Relaxed surfaces of CuV8O20 (C2)

Miller indices refer to the conventional cell with roughly a = 11.6 Å, b = 3.6 Å, c = 18.9 Å, beta = 113.0°. A slab's termination, or an adsorbate's site, needn't be the most stable one. Unless it was free, the lattice is the bulk crystal's, which may come from another functional.

A (001) slab (1 Cu, 20 O and 8 V atoms, net moment 0.9 μB), relaxed in r2SCAN:
29
Lattice="3.6178 0 0 -1.8089 5.7941 0 0 0 29.6397" pbc="T T F"
O 0.87 1.494 7.275
O -0.939 4.235 7.287
V 0.87 1.662 8.823
V -0.939 4.07 8.833
O 2.679 2.099 9.142
O 0.87 3.672 9.249
O -0.938 5.773 9.471
O 0.872 1.838 11.412
O -0.94 3.907 11.502
O 0.872 5.525 11.587
V 0.879 0.139 11.895
V 0.864 3.577 11.937
O 0.911 0.142 13.519
O 0.818 3.543 13.551
Cu -0.05 4.767 14.82
O 2.627 0.197 16.088
O -0.898 3.599 16.121
V 2.673 0.164 17.703
V -0.93 3.602 17.744
O 0.872 4.01 18.053
O -0.94 5.628 18.138
O 2.681 1.903 18.227
O -0.938 3.762 20.168
O 2.679 0.068 20.39
O 0.87 1.642 20.498
V 2.679 2.079 20.817
V -0.939 5.465 20.806
O 2.679 2.247 22.364
O -0.939 5.3 22.352
